Relaxed structures from a DFT study of a free-standing 0.72 nm thick (110) film of Al3Sc (Pm-3m); 5 atomic layers, both faces Al-terminated, with 4.2 N atoms/nm² adsorbed in an ordered layer on the top face

They can include metastable forms, forms that only their symmetry keeps from distorting, and reference structures, such as a clean host or a free molecule. Many lattices were held, and may come from another functional.

A film (8 Al, 1 N and 2 Sc atoms), relaxed in PBEsol:
11
Lattice="4.0866 0 0 0 5.7793 0 0 0 20.8" pbc="T T F"
Al 1.899 1.454 7.593
Al 1.899 4.331 7.593
Al 3.95 0.003 8.715
Sc 3.962 2.892 9.06
Al 1.907 1.445 10.362
Al 1.907 4.339 10.362
Sc 3.924 0.002 11.626
Al 0.06 2.892 12.168
Al 2.084 1.358 13.243
Al 2.084 4.426 13.243
N 1.238 2.892 13.682

A film (8 Al, 1 N and 2 Sc atoms), relaxed in PBEsol:
11
Lattice="4.0866 0 0 0 5.7793 0 0 0 20.8" pbc="T T F"
Al 2.199 1.354 7.565
Al 2.199 4.43 7.565
Al 0.156 0.002 8.809
Sc 0.154 2.892 8.905
Al 2.194 1.431 10.382
Al 2.194 4.353 10.382
Al 0.146 2.892 11.852
Sc 0.095 0.002 12.032
Al 2.184 1.674 13.296
Al 2.184 4.11 13.296
N 2.694 0.002 13.577

A film (8 Al, 1 N and 2 Sc atoms), relaxed in r2SCAN:
11
Lattice="4.0866 0 0 0 5.7793 0 0 0 20.8" pbc="T T F"
Al 2.208 1.335 7.561
Al 2.208 4.449 7.561
Al 0.163 0.002 8.814
Sc 0.165 2.892 8.886
Al 2.208 1.426 10.381
Al 2.208 4.358 10.381
Al 0.155 2.892 11.855
Sc 0.114 0.002 12.069
Al 2.195 1.689 13.292
Al 2.195 4.095 13.292
N 2.582 0.002 13.569

A film (8 Al, 1 N and 2 Sc atoms), relaxed in PBEsol:
11
Lattice="4.0866 0 0 0 5.7793 0 0 0 20.8" pbc="T T F"
Al 2.047 1.32 7.641
Al 2.047 4.283 7.625
Al 0.004 5.693 8.75
Sc 0.004 2.806 9.005
Al 2.047 1.425 10.424
Al 2.047 4.257 10.402
Sc 0.004 5.776 11.834
Al 0.004 2.902 12.002
Al 2.047 4.261 13.123
N 0.004 1.482 13.3
Al 2.047 1.46 13.32

A film (8 Al, 1 N and 2 Sc atoms), relaxed in r2SCAN:
11
Lattice="4.0866 0 0 0 5.7793 0 0 0 20.8" pbc="T T F"
Al 2.047 1.309 7.628
Al 2.047 4.297 7.62
Al 0.004 5.694 8.743
Sc 0.004 2.803 8.995
Al 2.047 1.417 10.41
Al 2.047 4.241 10.41
Sc 0.004 5.777 11.841
Al 0.004 2.905 12.024
Al 2.047 4.255 13.126
N 0.004 1.49 13.305
Al 2.047 1.478 13.325
